Relaxed structures from a DFT study of interstitial H in amorphous Ga-Zn oxide (Ga:Zn = 1:1)

They can include metastable forms and reference structures, such as a clean host or a free molecule. Learned potentials proposed many of the starting structures, and made any amorphous part.

A periodic cell (Ga36HO90Zn36, charge -1), relaxed in HSE06:
163
Lattice="12.6413 0 0 0 12.6413 0 0 0 12.6413" pbc="T T T"
O 11.275 1.403 0.047
O 7.946 11.998 0.125
Zn 2.551 6.205 0.181
Ga 10.389 2.923 0.338
O 5.653 9.86 0.356
Zn 8.852 7.824 0.459
O 3.916 2.602 0.592
O 11.389 4.462 0.634
Ga 4.181 10.917 0.868
O 8.871 5.61 0.95
Ga 11.515 9.299 1.033
Zn 12.206 0.269 1.241
O 6.375 4.404 1.191
Zn 7.586 0.963 1.252
O 11.03 11.173 1.292
Zn 2.605 1.228 1.375
O 2.276 7.601 1.379
O 10.792 7.599 1.459
O 1.323 12.377 1.53
O 9.05 2.749 1.63
Zn 6.308 8.268 1.643
Zn 7.19 10.855 1.555
Ga 5.257 3.054 1.769
O 8.079 9.095 1.785
Ga 10.821 5.829 1.887
Ga 8.03 4.405 2.112
O 5.453 11.752 2.078
O 0.288 9.412 2.359
O 3.233 10.302 2.436
O 1.403 2.626 2.527
Ga 1.492 10.86 2.507
O 6.583 2.018 2.58
O 12.585 5.764 2.673
O 8.43 12.209 2.725
Zn 3.49 8.338 2.795
Ga 10.2 11.75 2.889
Zn 0.81 7.509 2.997
O 11.291 0.625 3.08
O 3.637 1.119 3.072
Zn 10.126 2.182 3.138
Ga 0.57 4.136 3.167
O 9.783 4.943 3.191
O 5.314 7.877 3.152
O 4.407 3.663 3.386
Zn 8.925 9.005 3.526
Ga 4.676 12.371 3.587
O 7.167 4.909 3.704
Ga 2.798 2.626 3.826
O 10.404 10.261 3.868
O 11.73 3.235 4.046
O 2.431 7.428 4.234
Ga 7.046 1.826 4.309
O 0.955 11.336 4.26
O 1.991 4.332 4.4
O 7.289 9.706 4.35
Zn 12.183 9.985 4.414
Zn 7.628 11.524 4.418
Zn 12.55 1.412 4.511
O 9.562 7.493 4.493
O 8.875 1.849 4.574
Ga 5.618 4.409 4.588
Zn 8.217 6.157 4.646
O 6.194 0.213 4.758
Ga 10.597 4.524 4.782
Ga 5.867 8.643 4.812
Ga 2.919 5.815 4.964
O 12.605 8.22 5.024
O 1.857 1.525 5.195
O 3.808 11.825 5.167
Ga 2.041 12.254 5.409
O 6.358 2.988 5.541
O 4.662 5.638 5.55
O 11.596 5.807 5.589
Ga 10.941 7.614 5.664
O 9.034 11.812 5.715
O 6.972 7.208 5.77
Ga 9.665 0.874 5.936
O 11.468 0.918 6.053
O 9.236 4.413 6.071
Zn 1.603 8.169 6.124
Zn 5.186 -0.001 6.408
Zn 4.357 9.628 6.44
O 2.131 6.154 6.631
O 10.931 9.444 6.681
Zn 7.762 3.131 6.927
Ga 9.427 10.511 6.912
Zn 0.26 5.792 7.002
O 2.487 9.646 6.98
O 1.384 12.306 7.13
Zn 2.52 1.914 7.184
Zn 5.466 6.658 7.197
O 9.896 6.98 7.247
Ga 8.131 7.549 7.21
O 8.796 1.554 7.383
O 3.537 3.552 7.377
Ga 10.149 5.171 7.531
O 8.142 9.333 7.479
Zn 12.385 0.912 7.715
O 4.259 1.02 7.792
O 5.411 11.252 7.776
O 11.803 4.439 7.904
O 5.302 8.537 7.875
Ga 2.969 5.125 7.974
O 0.254 7.523 8.013
Ga 1.789 10.843 8.19
O 7.155 6.47 8.329
Ga 11.802 8.966 8.254
O 1.032 2.137 8.365
O 6.619 3.472 8.478
Zn 6.623 9.93 8.511
O 9.412 11.479 8.468
Zn 4.822 2.802 8.67
O 4.271 6.084 8.777
H 4.991 8.443 8.812
Ga 9.283 0.603 8.9
O 9.227 4.495 8.963
O 0.26 10.267 8.967
Ga 4.492 12.274 9.02
Ga 0.419 3.654 9.06
O 10.977 1.374 9.214
Ga 7.412 4.93 9.195
O 1.593 5.046 9.194
O 2.898 11.508 9.554
O 10.679 8.81 9.667
Zn 10.394 3.193 9.792
Zn 0.901 6.858 9.752
Zn 9.377 10.221 10.024
O 8.157 1.007 10.23
Ga 3.986 6.899 10.414
O 4.999 8.38 10.376
O 7.348 10.105 10.394
O 5.383 0.01 10.529
O 4.129 2.577 10.499
O 12.155 3.516 10.643
Zn 12.28 10.614 10.822
Zn 11.676 0.662 10.924
O 10.589 11.611 10.881
O 7.214 4.75 11.025
O 2.299 7.408 10.954
Zn 7.167 12.141 11.008
Zn 7.537 2.603 11.133
O 12.19 6.459 11.111
O 0.666 12.264 11.234
O 9.412 6.853 11.273
Ga 10.961 7.878 11.253
Ga 2.388 11.788 11.382
O 9.395 3.447 11.521
Ga 6.266 8.967 11.488
Zn 3.291 3.807 11.69
Ga 4.777 1.369 11.769
Ga 8.882 5.244 11.767
O 4.223 5.657 11.812
Ga 12.58 4.828 11.875
O 12.534 9.089 12.068
O 10 9.252 12.289
O 2.843 10.284 12.31
O 1.659 4.594 12.383
Zn 6.049 5.663 12.424
Zn 1.791 8.709 12.403
O 3.601 0.055 12.531
O 6.433 1.806 12.469
O 6.81 7.48 12.525
Zn 9.675 11.252 12.517
